Relaxed structures from a DFT study of these cases:
- W in place of one Si atom in the top plane of the Si-terminated C49-TiSi2(021) surface; axes a < c < b
- W in place of one Si atom 0.3 Å below the Si-terminated C49-TiSi2(021) surface; axes a < c < b
- W in place of one Si atom 5.1 Å below the Si-terminated C49-TiSi2(021) surface; axes a < c < b
- W in place of one Si atom 5.4 Å below the Si-terminated C49-TiSi2(021) surface; axes a < c < b

They can include metastable forms, forms that only their symmetry keeps from distorting, and reference structures, such as a clean host or a free molecule. Many lattices were held, and may come from another functional. Learned potentials proposed many of the starting structures, and made any amorphous part.

A slab (47 Si, 24 Ti and 1 W atoms), relaxed in rev-vdW-DF2 with the first 24 atoms held:
72
Lattice="9.3262 0 0 -3.2944 8.7249 0 0 0 25.3" pbc="T T F"
Si 5.663 0.383 5.5
Si 7.674 3.291 5.5
Si 0.358 6.2 5.5
Si 3.088 2.163 5.871
Si 5.099 5.072 5.871
Si -2.217 7.98 5.871
Ti 8.273 0.728 6.526
Ti 0.958 3.636 6.526
Ti 2.968 6.545 6.526
Ti 5.544 2.615 6.798
Ti -1.771 5.523 6.798
Ti 0.239 8.431 6.798
Si 1.403 1.179 7.454
Si 3.414 4.087 7.454
Si 5.425 6.996 7.454
Si 6.144 0.051 7.824
Si 8.154 2.959 7.824
Si 0.839 5.868 7.824
Si 4.296 1.328 8.66
Si 6.307 4.237 8.66
Si -1.009 7.145 8.66
Si 9.037 0.2 9.031
Si 1.721 3.109 9.031
Si 3.732 6.017 9.031
Ti 6.917 1.668 9.701
Ti -0.401 4.573 9.701
Ti 1.611 7.482 9.698
Ti 2.172 0.647 10.006
Ti 4.184 3.55 10.003
Ti 6.199 6.465 10.003
Si 0.049 2.115 10.639
Si 2.054 5.021 10.632
Si 4.07 7.938 10.632
Si 4.779 0.992 10.985
Si 6.789 3.903 10.987
Si -0.524 6.811 10.985
Si 4.952 5.173 11.844
Si 2.951 2.251 11.871
Si -2.347 8.077 11.871
Si 7.674 1.156 12.238
Si 0.345 4.045 12.237
Si 2.365 6.961 12.224
Ti 5.549 2.599 12.841
Ti -1.755 5.523 12.841
Ti 0.242 8.429 12.832
Ti 2.815 4.487 13.138
Ti 4.839 7.414 13.138
Ti 0.805 1.592 13.166
Si 5.993 0.16 13.81
Si 0.683 5.969 13.811
Si 8 3.065 13.86
Si 5.521 4.779 14.132
Si 3.472 1.879 14.208
Si -1.814 7.721 14.209
Si 8.929 0.267 15.03
Si 1.619 3.185 15.029
Si 3.674 6.054 14.981
Si 0.961 7.932 15.422
Si 6.288 2.103 15.553
Si -1.029 5.007 15.554
Ti 4.16 3.636 15.94
Ti 6.108 6.454 15.941
Ti 2.119 0.684 16.058
Ti -0.524 2.509 16.325
Ti 1.548 5.484 16.271
Ti 3.457 8.249 16.27
Si 4.635 1.011 17.027
Si -0.592 6.941 17.026
Si 6.592 4.038 17.092
Si 1.955 3.141 17.366
W 3.997 5.836 17.397
Si 5.791 8.689 17.368

A slab (47 Si, 24 Ti and 1 W atoms), relaxed in rev-vdW-DF2 with the first 24 atoms held:
72
Lattice="9.3262 0 0 -3.2944 8.7249 0 0 0 25.3" pbc="T T F"
Si 5.663 0.383 5.5
Si 7.674 3.291 5.5
Si 0.358 6.2 5.5
Si 3.088 2.163 5.871
Si 5.099 5.072 5.871
Si -2.217 7.98 5.871
Ti 8.273 0.728 6.526
Ti 0.958 3.636 6.526
Ti 2.968 6.545 6.526
Ti 5.544 2.615 6.798
Ti -1.771 5.523 6.798
Ti 0.239 8.431 6.798
Si 1.403 1.179 7.454
Si 3.414 4.087 7.454
Si 5.425 6.996 7.454
Si 6.144 0.051 7.824
Si 8.154 2.959 7.824
Si 0.839 5.868 7.824
Si 4.296 1.328 8.66
Si 6.307 4.237 8.66
Si -1.009 7.145 8.66
Si 9.037 0.2 9.031
Si 1.721 3.109 9.031
Si 3.732 6.017 9.031
Ti 6.914 1.67 9.706
Ti -0.404 4.575 9.706
Ti 1.612 7.482 9.706
Ti 2.175 0.646 10.013
Ti 4.183 3.552 10.003
Ti 6.197 6.465 10.003
Si 0.049 2.115 10.637
Si 2.056 5.026 10.635
Si 4.067 7.935 10.635
Si 4.773 0.998 10.989
Si 6.779 3.91 10.988
Si -0.531 6.815 10.989
Si 4.933 5.187 11.831
Si 2.948 2.262 11.873
Si -2.359 8.076 11.873
Si 7.679 1.147 12.208
Si 0.356 4.044 12.208
Si 2.371 6.958 12.232
Ti 5.548 2.614 12.849
Ti -1.77 5.519 12.849
Ti 0.23 8.438 12.848
Ti 2.826 4.499 13.147
Ti 4.832 7.4 13.147
Ti 0.809 1.59 13.172
Si 6.01 0.167 13.815
Si 8.008 3.061 13.816
Si 0.683 5.952 13.815
Si 5.438 4.837 14.145
Si 3.459 1.896 14.211
Si -1.836 7.727 14.211
Si 8.913 0.261 15.019
Si 1.62 3.202 15.019
Si 3.665 6.063 15.164
Si 1.026 7.888 15.281
Si 6.318 2.114 15.419
Si -1.029 4.976 15.419
Ti 4.19 3.597 15.961
Ti 6.158 6.443 15.961
Ti 2.148 0.664 16.064
Ti -0.489 2.488 16.297
Ti 1.44 5.488 16.26
Ti 3.417 8.347 16.26
Si 6.692 3.97 17.016
Si 4.659 1.418 17.137
Si -0.965 6.773 17.137
Si 9.105 0.018 17.332
Si 1.915 3.109 17.332
W 1.096 7.839 17.678

A slab (47 Si, 24 Ti and 1 W atoms), relaxed in rev-vdW-DF2 with the first 24 atoms held:
72
Lattice="9.3262 0 0 -3.2944 8.7249 0 0 0 25.3" pbc="T T F"
Si 5.663 0.383 5.5
Si 7.674 3.291 5.5
Si 0.358 6.2 5.5
Si 3.088 2.163 5.871
Si 5.099 5.072 5.871
Si -2.217 7.98 5.871
Ti 8.273 0.728 6.526
Ti 0.958 3.636 6.526
Ti 2.968 6.545 6.526
Ti 5.544 2.615 6.798
Ti -1.771 5.523 6.798
Ti 0.239 8.431 6.798
Si 1.403 1.179 7.454
Si 3.414 4.087 7.454
Si 5.425 6.996 7.454
Si 6.144 0.051 7.824
Si 8.154 2.959 7.824
Si 0.839 5.868 7.824
Si 4.296 1.328 8.66
Si 6.307 4.237 8.66
Si -1.009 7.145 8.66
Si 9.037 0.2 9.031
Si 1.721 3.109 9.031
Si 3.732 6.017 9.031
Ti 6.915 1.671 9.702
Ti -0.399 4.574 9.704
Ti 1.606 7.482 9.702
Ti 2.18 0.653 10.005
Ti 4.18 3.547 10.005
Ti 6.193 6.465 9.997
Si 0.057 2.119 10.644
Si 2.059 5.015 10.644
Si 4.06 7.939 10.625
Si 4.779 0.995 10.992
Si 6.788 3.902 10.983
Si -0.526 6.813 10.983
Si 4.955 5.173 11.845
Si -2.363 8.079 11.845
Si 2.981 2.237 11.921
Si 7.659 1.159 12.224
Si 0.362 4.048 12.249
Si 2.348 6.967 12.224
Ti 5.545 2.636 12.845
Ti -1.75 5.508 12.828
Ti 0.22 8.423 12.845
Ti 4.817 7.416 13.103
Ti 0.829 1.585 13.165
Ti 2.831 4.482 13.165
Si 5.963 0.176 13.794
Si 7.993 3.065 13.847
Si 0.683 5.982 13.848
Si 5.514 4.865 14.151
Si -1.876 7.665 14.151
Si 3.568 1.832 14.366
Si 8.87 0.261 14.972
Si 3.616 6.152 14.972
Si 1.639 3.165 15.064
Si 6.222 2.091 15.495
Si -1.009 4.996 15.522
Si 0.968 7.982 15.496
Ti 1.959 0.558 15.969
Ti 4.191 3.787 15.968
Ti 6.137 6.503 15.999
Ti 3.427 8.376 16.215
Ti -0.519 2.503 16.296
Ti 1.496 5.418 16.296
W 4.151 1.429 16.936
Si 6.67 3.947 17.041
Si -0.61 6.907 17.041
Si 9.045 0.093 17.311
Si 3.835 6.047 17.311
Si 2.067 2.869 17.448

A slab (47 Si, 24 Ti and 1 W atoms), relaxed in rev-vdW-DF2 with the first 24 atoms held:
72
Lattice="9.3262 0 0 -3.2944 8.7249 0 0 0 25.3" pbc="T T F"
Si 5.663 0.383 5.5
Si 7.674 3.291 5.5
Si 0.358 6.2 5.5
Si 3.088 2.163 5.871
Si 5.099 5.072 5.871
Si -2.217 7.98 5.871
Ti 8.273 0.728 6.526
Ti 0.958 3.636 6.526
Ti 2.968 6.545 6.526
Ti 5.544 2.615 6.798
Ti -1.771 5.523 6.798
Ti 0.239 8.431 6.798
Si 1.403 1.179 7.454
Si 3.414 4.087 7.454
Si 5.425 6.996 7.454
Si 6.144 0.051 7.824
Si 8.154 2.959 7.824
Si 0.839 5.868 7.824
Si 4.296 1.328 8.66
Si 6.307 4.237 8.66
Si -1.009 7.145 8.66
Si 9.037 0.2 9.031
Si 1.721 3.109 9.031
Si 3.732 6.017 9.031
Ti 6.94 1.65 9.666
Ti -0.422 4.613 9.681
Ti 1.567 7.49 9.681
Ti 2.179 0.664 9.996
Ti 4.18 3.558 9.995
Ti 6.181 6.452 9.996
Si 0.041 2.146 10.627
Si 2.029 5.045 10.622
Si 4.038 7.929 10.627
Si 4.879 0.987 11.05
Si 6.832 3.812 11.05
Si -0.606 6.866 10.987
Si 2.991 2.273 11.847
Si 4.962 5.124 11.847
Si -2.517 8.187 11.83
Si 0.289 4.13 12.208
Si 2.27 6.995 12.208
W 7.667 1.147 12.316
Ti -1.842 5.602 12.849
Ti 0.14 8.47 12.849
Ti 5.503 2.643 12.943
Ti 0.826 1.732 13.12
Ti 2.768 4.534 13.136
Ti 4.704 7.341 13.12
Si 0.604 6.03 13.824
Si 5.896 0.18 13.886
Si 7.946 3.145 13.886
Si 3.395 1.954 14.233
Si 5.403 4.859 14.233
Si -1.938 7.787 14.181
Si 8.737 0.407 14.855
Si 1.53 3.273 15.026
Si 3.51 6.138 15.025
Si -1.135 5.105 15.496
Si 0.856 7.984 15.495
Si 6.155 2.192 15.666
Ti 1.975 0.754 15.964
Ti 4.019 3.669 16.034
Ti 6.025 6.611 15.964
Ti 1.36 5.507 16.316
Ti -0.632 2.627 16.357
Ti 3.351 8.388 16.357
Si 4.488 1.089 17.095
Si 6.599 4.142 17.095
Si -0.759 6.973 17.055
Si 9.021 0.211 17.214
Si 1.751 3.1 17.339
Si 3.75 5.992 17.338

A slab (47 Si, 24 Ti and 1 W atoms), relaxed in rev-vdW-DF2 with the first 24 atoms held:
72
Lattice="9.3262 0 0 -3.2944 8.7249 0 0 0 25.3" pbc="T T F"
Si 5.663 0.383 5.5
Si 7.674 3.291 5.5
Si 0.358 6.2 5.5
Si 3.088 2.163 5.871
Si 5.099 5.072 5.871
Si -2.217 7.98 5.871
Ti 8.273 0.728 6.526
Ti 0.958 3.636 6.526
Ti 2.968 6.545 6.526
Ti 5.544 2.615 6.798
Ti -1.771 5.523 6.798
Ti 0.239 8.431 6.798
Si 1.403 1.179 7.454
Si 3.414 4.087 7.454
Si 5.425 6.996 7.454
Si 6.144 0.051 7.824
Si 8.154 2.959 7.824
Si 0.839 5.868 7.824
Si 4.296 1.328 8.66
Si 6.307 4.237 8.66
Si -1.009 7.145 8.66
Si 9.037 0.2 9.031
Si 1.721 3.109 9.031
Si 3.732 6.017 9.031
Ti 6.91 1.67 9.721
Ti -0.425 4.601 9.718
Ti 1.577 7.497 9.718
Ti 2.242 0.683 9.957
Ti 4.166 3.568 10.03
Ti 6.185 6.386 9.957
Si 2.025 5.048 10.644
Si 0.056 2.14 10.669
Si 4.049 7.917 10.669
Si 4.76 1.013 11.007
Si 6.765 3.914 11.007
Si -0.722 6.947 11.006
W -2.794 8.379 11.633
Si 2.942 2.274 11.912
Si 4.944 5.169 11.912
Si 0.301 4.111 12.25
Si 2.292 6.992 12.25
Si 7.652 1.157 12.285
Ti 5.517 2.633 12.883
Ti -1.852 5.567 12.856
Ti 0.169 8.491 12.856
Ti 2.765 4.536 13.161
Ti 0.795 1.705 13.267
Ti 4.718 7.38 13.268
Si 0.598 6.034 13.842
Si 5.933 0.18 13.854
Si 7.959 3.111 13.854
Si -2.021 7.845 14.052
Si 3.436 1.929 14.261
Si 5.441 4.829 14.261
Si 8.854 0.326 15.093
Si 1.599 3.259 15.077
Si 3.548 6.079 15.077
Si 6.228 2.142 15.52
Si -1.116 5.079 15.505
Si 0.886 7.975 15.505
Ti 2.029 0.722 16.023
Ti 6.073 6.572 16.023
Ti 4.086 3.623 16.076
Ti -0.588 2.585 16.318
Ti 1.387 5.489 16.333
Ti 3.406 8.363 16.318
Si -0.712 6.94 17.047
Si 4.625 1.104 17.072
Si 6.633 4.008 17.072
Si 9.085 0.167 17.401
Si 1.786 3.073 17.386
Si 3.788 5.969 17.386
